Relaxed structures from a DFT study of WOCl4 adsorbed on bare Cu(111)

They can include metastable forms and reference structures, such as a clean host or a free molecule. Learned potentials proposed many of the starting structures, and made any amorphous part.

A slab (4 Cl, 64 Cu, 1 O and 1 W atoms), relaxed in r2SCAN+rVV10 with the first 32 atoms held:
70
Lattice="10.07 0 0 -5.035 8.7209 0 0 0 27" pbc="T T F"
Cu 0 1.454 5
Cu 2.518 1.454 5
Cu 5.035 1.454 5
Cu 7.553 1.454 5
Cu -1.259 3.634 5
Cu 1.259 3.634 5
Cu 3.776 3.634 5
Cu 6.294 3.634 5
Cu -2.518 5.814 5
Cu 0 5.814 5
Cu 2.518 5.814 5
Cu 5.035 5.814 5
Cu -3.776 7.994 5
Cu -1.259 7.994 5
Cu 1.259 7.994 5
Cu 3.776 7.994 5
Cu 1.259 0.727 7.056
Cu 3.776 0.727 7.056
Cu 6.294 0.727 7.056
Cu 8.811 0.727 7.056
Cu 0 2.907 7.056
Cu 2.518 2.907 7.056
Cu 5.035 2.907 7.056
Cu 7.553 2.907 7.056
Cu -1.259 5.087 7.056
Cu 1.259 5.087 7.056
Cu 3.776 5.087 7.056
Cu 6.294 5.087 7.056
Cu -2.518 7.267 7.056
Cu 0 7.267 7.056
Cu 2.518 7.267 7.056
Cu 5.035 7.267 7.056
Cu 2.51 0.045 9.109
Cu 4.996 0.008 9.101
Cu 7.531 0.01 9.096
Cu 10.031 0.019 9.083
Cu 1.224 2.174 9.149
Cu 3.729 2.198 9.112
Cu 6.258 2.199 9.072
Cu 8.788 2.191 9.097
Cu -0.032 4.372 9.083
Cu 2.483 4.37 9.087
Cu 5 4.392 9.096
Cu 7.513 4.394 9.101
Cu 6.255 6.55 9.086
Cu -1.311 6.559 9.127
Cu 1.227 6.551 9.088
Cu 3.759 6.568 9.145
Cu -3.789 8.036 11.016
Cu 5.013 1.478 11.096
Cu 7.476 1.49 11.091
Cu 6.241 3.626 11.092
Cu -1.302 3.667 11.098
Cu 1.21 3.674 11.114
Cu 3.731 3.664 11.099
Cu -0.024 5.81 11.109
Cu 2.469 5.823 11.125
Cu 1.228 8 11.094
Cu -0.077 1.496 11.173
Cu -2.576 5.814 11.189
Cu 4.988 5.814 11.183
Cu -1.254 8 11.18
Cu 3.714 8 11.173
Cu 2.487 1.492 11.274
Cl 9.467 0.309 13.174
O -1.303 7.799 13.285
Cl 6.26 5.945 13.361
W -2.945 8.273 13.397
Cl 2.457 1.879 13.616
Cl -3.579 8.188 15.613

A slab (4 Cl, 64 Cu, 1 O and 1 W atoms), relaxed in r2SCAN+rVV10 with the first 32 atoms held:
70
Lattice="10.07 0 0 -5.035 8.7209 0 0 0 27" pbc="T T F"
Cu 0 1.454 5
Cu 2.518 1.454 5
Cu 5.035 1.454 5
Cu 7.553 1.454 5
Cu -1.259 3.634 5
Cu 1.259 3.634 5
Cu 3.776 3.634 5
Cu 6.294 3.634 5
Cu -2.518 5.814 5
Cu 0 5.814 5
Cu 2.518 5.814 5
Cu 5.035 5.814 5
Cu -3.776 7.994 5
Cu -1.259 7.994 5
Cu 1.259 7.994 5
Cu 3.776 7.994 5
Cu 1.259 0.727 7.056
Cu 3.776 0.727 7.056
Cu 6.294 0.727 7.056
Cu 8.811 0.727 7.056
Cu 0 2.907 7.056
Cu 2.518 2.907 7.056
Cu 5.035 2.907 7.056
Cu 7.553 2.907 7.056
Cu -1.259 5.087 7.056
Cu 1.259 5.087 7.056
Cu 3.776 5.087 7.056
Cu 6.294 5.087 7.056
Cu -2.518 7.267 7.056
Cu 0 7.267 7.056
Cu 2.518 7.267 7.056
Cu 5.035 7.267 7.056
Cu 2.485 0.007 9.128
Cu 4.99 0.015 9.099
Cu 7.521 0.018 9.067
Cu 10.048 0.017 9.104
Cu 1.231 2.194 9.092
Cu 3.743 2.199 9.087
Cu 6.258 2.211 9.099
Cu 8.775 2.206 9.094
Cu -0.044 4.386 9.112
Cu 2.491 4.378 9.092
Cu 5.013 4.385 9.128
Cu 7.52 4.371 9.088
Cu -1.284 6.563 9.088
Cu 1.218 6.559 9.094
Cu 3.751 6.551 9.104
Cu 6.236 6.574 9.126
Cu -2.573 5.846 11.036
Cu -0.048 1.497 11.099
Cu 2.485 1.497 11.119
Cu 4.989 1.48 11.113
Cu 7.509 1.454 11.09
Cu -1.282 3.647 11.145
Cu 3.722 3.64 11.119
Cu 1.225 3.653 11.124
Cu -0.024 5.827 11.145
Cu 2.455 5.833 11.099
Cu 1.236 8.031 11.09
Cu 3.708 8.033 11.095
Cu 6.256 3.626 11.163
Cu 4.968 5.839 11.199
Cu -3.831 8.04 11.199
Cu -1.271 8.03 11.162
Cl 7.382 4.005 13.356
Cl -1.031 6.867 13.36
Cl 4.555 5.666 13.544
Cl -3.882 8.489 13.544
W -3.257 6.244 13.995
O -3.148 6.179 15.662

A slab (4 Cl, 64 Cu, 1 O and 1 W atoms), relaxed in r2SCAN+rVV10 with the first 32 atoms held:
70
Lattice="10.07 0 0 -5.035 8.7209 0 0 0 27" pbc="T T F"
Cu 0 1.454 5
Cu 2.518 1.454 5
Cu 5.035 1.454 5
Cu 7.553 1.454 5
Cu -1.259 3.634 5
Cu 1.259 3.634 5
Cu 3.776 3.634 5
Cu 6.294 3.634 5
Cu -2.518 5.814 5
Cu 0 5.814 5
Cu 2.518 5.814 5
Cu 5.035 5.814 5
Cu -3.776 7.994 5
Cu -1.259 7.994 5
Cu 1.259 7.994 5
Cu 3.776 7.994 5
Cu 1.259 0.727 7.056
Cu 3.776 0.727 7.056
Cu 6.294 0.727 7.056
Cu 8.811 0.727 7.056
Cu 0 2.907 7.056
Cu 2.518 2.907 7.056
Cu 5.035 2.907 7.056
Cu 7.553 2.907 7.056
Cu -1.259 5.087 7.056
Cu 1.259 5.087 7.056
Cu 3.776 5.087 7.056
Cu 6.294 5.087 7.056
Cu -2.518 7.267 7.056
Cu 0 7.267 7.056
Cu 2.518 7.267 7.056
Cu 5.035 7.267 7.056
Cu 2.492 0.013 9.111
Cu 4.983 0.033 9.107
Cu 7.533 0.032 9.104
Cu 10.027 0.015 9.106
Cu 1.223 2.2 9.085
Cu 3.748 2.194 9.105
Cu 6.26 2.184 9.138
Cu 8.767 2.194 9.105
Cu -0.037 4.386 9.096
Cu 2.479 4.387 9.099
Cu 5 4.371 9.084
Cu 7.518 4.373 9.082
Cu -1.286 6.565 9.101
Cu 1.223 6.551 9.092
Cu 3.731 6.561 9.103
Cu 6.26 6.561 9.081
Cu 1.215 8.037 11.028
Cu -0.025 1.481 11.114
Cu 2.448 1.48 11.115
Cu -1.302 3.676 11.097
Cu 1.209 3.651 11.119
Cu 3.725 3.679 11.098
Cu 6.248 3.687 11.107
Cu -2.583 5.825 11.092
Cu -0.048 5.813 11.143
Cu 5.01 5.827 11.096
Cu -3.821 8.01 11.116
Cu 4.974 1.493 11.199
Cu 7.526 1.493 11.206
Cu 2.464 5.815 11.151
Cu -1.323 8.006 11.162
Cu 3.759 8.011 11.151
Cl 2.8 7.148 13.347
Cl -0.537 7.178 13.382
Cl 4.576 1.728 13.545
Cl 7.843 1.683 13.562
W 6.184 0.04 13.999
O 1.155 8.623 15.665

A slab (4 Cl, 64 Cu, 1 O and 1 W atoms, net moment 0.9 μB), relaxed in r2SCAN+rVV10 with the first 32 atoms held:
70
Lattice="10.07 0 0 -5.035 8.7209 0 0 0 27" pbc="T T F"
Cu 0 1.454 5
Cu 2.518 1.454 5
Cu 5.035 1.454 5
Cu 7.553 1.454 5
Cu -1.259 3.634 5
Cu 1.259 3.634 5
Cu 3.776 3.634 5
Cu 6.294 3.634 5
Cu -2.518 5.814 5
Cu 0 5.814 5
Cu 2.518 5.814 5
Cu 5.035 5.814 5
Cu -3.776 7.994 5
Cu -1.259 7.994 5
Cu 1.259 7.994 5
Cu 3.776 7.994 5
Cu 1.259 0.727 7.056
Cu 3.776 0.727 7.056
Cu 6.294 0.727 7.056
Cu 8.811 0.727 7.056
Cu 0 2.907 7.056
Cu 2.518 2.907 7.056
Cu 5.035 2.907 7.056
Cu 7.553 2.907 7.056
Cu -1.259 5.087 7.056
Cu 1.259 5.087 7.056
Cu 3.776 5.087 7.056
Cu 6.294 5.087 7.056
Cu -2.518 7.267 7.056
Cu 0 7.267 7.056
Cu 2.518 7.267 7.056
Cu 5.035 7.267 7.056
Cu 2.506 0.039 9.115
Cu 4.997 0.011 9.1
Cu 7.534 0.012 9.096
Cu 10.036 0.021 9.09
Cu 1.225 2.179 9.143
Cu 3.728 2.195 9.109
Cu 6.259 2.2 9.069
Cu 8.79 2.192 9.097
Cu -0.031 4.375 9.083
Cu 2.484 4.374 9.087
Cu 5 4.389 9.092
Cu 7.514 4.395 9.099
Cu -1.309 6.561 9.128
Cu 1.227 6.554 9.088
Cu 3.758 6.572 9.135
Cu 6.256 6.555 9.094
Cu -3.784 8.041 11.045
Cu 5.018 1.484 11.092
Cu 7.478 1.491 11.089
Cu 6.243 3.631 11.089
Cu -1.302 3.667 11.1
Cu 1.209 3.674 11.111
Cu 3.733 3.663 11.099
Cu -0.022 5.813 11.109
Cu 2.471 5.824 11.123
Cu 1.232 8.003 11.095
Cu -0.081 1.499 11.171
Cu 2.486 1.49 11.246
Cu -2.571 5.813 11.186
Cu 4.985 5.809 11.159
Cu -1.251 8.007 11.182
Cu 3.719 7.999 11.172
Cl 9.55 0.252 13.18
O -1.227 7.877 13.308
Cl 6.374 5.988 13.379
W -2.878 8.301 13.48
Cl 2.463 1.935 13.588
Cl -3.495 8.277 15.696

A slab (4 Cl, 64 Cu, 1 O and 1 W atoms, net moment 0.4 μB), relaxed in rev-vdW-DF2 with the first 32 atoms held:
70
Lattice="10.204 0 0 -5.102 8.8369 0 0 0 27.3591" pbc="T T F"
Cu 0 1.473 5.066
Cu 2.551 1.473 5.066
Cu 5.102 1.473 5.066
Cu 7.653 1.473 5.066
Cu -1.276 3.682 5.066
Cu 1.276 3.682 5.066
Cu 3.826 3.682 5.066
Cu 6.378 3.682 5.066
Cu -2.551 5.891 5.066
Cu 0 5.891 5.066
Cu 2.551 5.891 5.066
Cu 5.102 5.891 5.066
Cu -3.826 8.1 5.066
Cu -1.276 8.1 5.066
Cu 1.276 8.1 5.066
Cu 3.826 8.1 5.066
Cu 1.276 0.737 7.15
Cu 3.826 0.737 7.15
Cu 6.378 0.737 7.15
Cu 8.928 0.737 7.15
Cu 0 2.946 7.15
Cu 2.551 2.946 7.15
Cu 5.102 2.946 7.15
Cu 7.653 2.946 7.15
Cu -1.276 5.155 7.15
Cu 1.276 5.155 7.15
Cu 3.826 5.155 7.15
Cu 6.378 5.155 7.15
Cu -2.551 7.364 7.15
Cu 0 7.364 7.15
Cu 2.552 7.364 7.15
Cu 5.102 7.364 7.15
Cu 2.544 0.041 9.23
Cu 5.066 0.008 9.217
Cu 7.637 0.01 9.214
Cu 10.172 0.017 9.208
Cu 3.78 2.224 9.231
Cu 6.344 2.227 9.185
Cu 8.909 2.219 9.215
Cu -0.03 4.429 9.201
Cu 2.519 4.428 9.205
Cu 5.07 4.446 9.21
Cu 7.617 4.452 9.219
Cu -1.325 6.644 9.244
Cu 1.246 6.638 9.206
Cu 6.342 6.639 9.21
Cu 1.245 2.202 9.266
Cu 3.81 6.655 9.256
Cu 5.087 1.498 11.24
Cu 7.58 1.509 11.232
Cu -1.317 3.715 11.249
Cu 3.787 3.711 11.246
Cu 6.329 3.676 11.236
Cu -3.825 8.145 11.182
Cu 1.252 8.107 11.241
Cu -0.076 1.519 11.315
Cu 1.231 3.72 11.26
Cu -2.605 5.891 11.335
Cu -0.019 5.887 11.255
Cu 2.508 5.9 11.274
Cu 5.056 5.887 11.307
Cu -1.266 8.109 11.317
Cu 3.773 8.102 11.315
Cu 2.526 1.51 11.411
Cl 9.695 0.25 13.337
O -1.276 7.93 13.477
Cl 6.433 6.049 13.559
W -2.938 8.369 13.606
Cl 2.488 1.878 13.785
Cl -3.573 8.311 15.827

A slab (4 Cl, 64 Cu, 1 O and 1 W atoms, net moment 0.9 μB), relaxed in vdW-DF2 with the first 32 atoms held:
70
Lattice="10.6168 0 0 -5.3084 9.1944 0 0 0 28.4661" pbc="T T F"
Cu 0 1.533 5.271
Cu 2.655 1.533 5.271
Cu 5.308 1.533 5.271
Cu 7.963 1.533 5.271
Cu -1.327 3.831 5.271
Cu 1.327 3.831 5.271
Cu 3.981 3.831 5.271
Cu 6.636 3.831 5.271
Cu -2.655 6.13 5.271
Cu 0 6.13 5.271
Cu 2.655 6.13 5.271
Cu 5.308 6.13 5.271
Cu -3.981 8.428 5.271
Cu -1.327 8.428 5.271
Cu 1.327 8.428 5.271
Cu 3.981 8.428 5.271
Cu 1.327 0.766 7.439
Cu 3.981 0.766 7.439
Cu 6.636 0.766 7.439
Cu 9.289 0.766 7.439
Cu 0 3.065 7.439
Cu 2.655 3.065 7.439
Cu 5.308 3.065 7.439
Cu 7.963 3.065 7.439
Cu -1.327 5.363 7.439
Cu 1.327 5.363 7.439
Cu 3.981 5.363 7.439
Cu 6.636 5.363 7.439
Cu -2.655 7.662 7.439
Cu 0 7.662 7.439
Cu 2.655 7.662 7.439
Cu 5.308 7.662 7.439
Cu 2.631 0.03 9.591
Cu 5.281 0.013 9.573
Cu 7.963 0.006 9.587
Cu 10.607 0.005 9.625
Cu 3.937 2.302 9.597
Cu 6.607 2.315 9.55
Cu 9.285 2.295 9.587
Cu -0.014 4.602 9.571
Cu 2.636 4.607 9.566
Cu 5.282 4.633 9.598
Cu 7.937 4.614 9.575
Cu -1.346 6.906 9.562
Cu 1.315 6.905 9.571
Cu 6.597 6.899 9.592
Cu 1.303 2.281 9.652
Cu 3.983 6.924 9.652
Cu 5.3 1.549 11.702
Cu 7.878 1.581 11.677
Cu 3.955 3.844 11.698
Cu 6.617 3.829 11.703
Cu -1.352 3.87 11.701
Cu 1.309 3.868 11.722
Cu -2.636 6.12 11.705
Cu 0.001 6.128 11.722
Cu 2.611 6.126 11.721
Cu -3.915 8.386 11.716
Cu -1.309 8.416 11.701
Cu 1.281 8.429 11.701
Cu -0.035 1.607 11.774
Cu 2.666 1.556 11.84
Cu 5.292 6.106 11.842
Cu 3.897 8.422 11.773
Cl 9.88 0.426 13.832
Cl 2.695 1.218 14.35
Cl 5.554 6.239 14.352
W -3.492 8.123 14.422
O -2.011 7.252 14.454
Cl -4.192 8.536 16.624

The free adsorbate (4 Cl, 1 O and 1 W atoms), relaxed in rev-vdW-DF2:
6
pbc="F F F"
W 0.086 0.011 -0.005
O 1.757 0.221 -0.096
Cl -0.696 0.92 -1.963
Cl -0.232 -1.037 2.014
Cl -0.652 1.927 1.024
Cl -0.263 -2.042 -0.974

The free adsorbate (4 Cl, 1 O and 1 W atoms), relaxed in vdW-DF2:
6
pbc="F F F"
W 0.091 0.005 -0.002
O 1.795 0.094 -0.041
Cl -0.574 0.982 -2.019
Cl -0.377 -1.032 2.041
Cl -0.55 2.007 1.023
Cl -0.385 -2.055 -1.002
